Relaxed point defects in Zn3O3H4 (Imm2)

Each is one defect in a periodic cell, named by the atoms that it adds and removes. Nearby atoms may have rearranged, and its site needn't be the most stable one. Unless it was free, the lattice is the bulk crystal's, which may come from another functional.

One Zn vacancy (H32O24Zn23), relaxed in r2SCAN:
79
Lattice="1.5963 7.1017 -6.9269 0 -14.2034 0 -6.3852 14.2034 -9.2358" pbc="T T T"
Zn -4.778 7.06 -16.093
O -4.788 5.522 -12.779
O -4.782 8.552 -12.677
H -4.785 17.139 -12.723
O -4.787 14.211 -12.65
H -4.793 4.647 -12.343
H -4.775 9.319 -12.083
H -4.786 13.517 -11.962
Zn -4.79 16.039 -11.643
Zn -4.795 6.976 -11.441
Zn -1.604 7.05 -11.446
O -3.182 12.756 -10.515
O -3.203 1.518 -10.421
H -3.276 10.033 -10.399
H -3.255 4.044 -10.287
O -3.197 7.038 -10.323
H -3.452 11.896 -10.161
H -6.128 11.906 -10.134
H -3.162 2.371 -9.942
Zn -3.164 5.296 -9.385
Zn -3.209 8.818 -9.44
Zn -3.206 -0.062 -9.171
Zn -0.014 -0.063 -9.151
O -4.798 5.544 -8.105
O -1.598 5.566 -8.114
O -4.804 8.57 -8.127
O -1.618 8.6 -8.148
H -1.525 -3.084 -7.95
O -4.788 0.001 -8.013
O -1.607 -0.043 -8.021
H -1.594 2.961 -8.017
H -4.753 11.181 -8.049
H -4.868 3.041 -7.853
H -4.769 4.671 -7.658
H -4.801 9.43 -7.663
H -1.624 9.471 -7.697
H -1.576 4.722 -7.623
Zn -4.785 -1.775 -7.135
Zn -1.609 -1.791 -7.114
Zn -4.786 1.718 -7.058
Zn -1.597 1.71 -7.11
Zn -4.72 7.058 -6.849
Zn -1.578 7.091 -6.84
O 0.006 -1.553 -5.802
O -3.197 -1.549 -5.827
O -3.173 1.475 -5.803
O 0.024 1.472 -5.824
O 0.011 -7.094 -5.707
H -3.195 -4.11 -5.68
H -3.178 4.088 -5.731
H -0.008 4.061 -5.719
O -3.172 7.091 -5.711
H 0.087 -4.055 -5.534
H -3.199 -2.414 -5.367
H -0.033 -2.427 -5.357
H 0.019 2.337 -5.366
H -3.164 2.334 -5.334
Zn -3.187 -5.369 -4.781
Zn -3.258 5.307 -4.778
Zn -0.021 5.327 -4.832
Zn 0.01 -5.38 -4.739
Zn -0.061 -0.039 -4.544
O -1.588 -8.65 -3.53
O -1.606 -5.622 -3.488
H -1.647 -3.009 -3.403
O -1.607 -0.02 -3.399
H -1.595 2.985 -3.4
H -1.594 -9.517 -3.077
H -1.611 -4.77 -3.007
Zn -1.606 1.735 -2.49
Zn -1.525 -1.796 -2.448
O -0.008 -1.44 -1.264
O -0.002 -12.676 -1.192
H 0.054 -4.169 -1.16
H 0.027 -10.161 -1.062
O -0.011 -7.168 -1.094
H -0.036 -11.818 -0.721
Zn -0.004 -8.908 -0.158
Zn 0.003 -5.391 -0.21
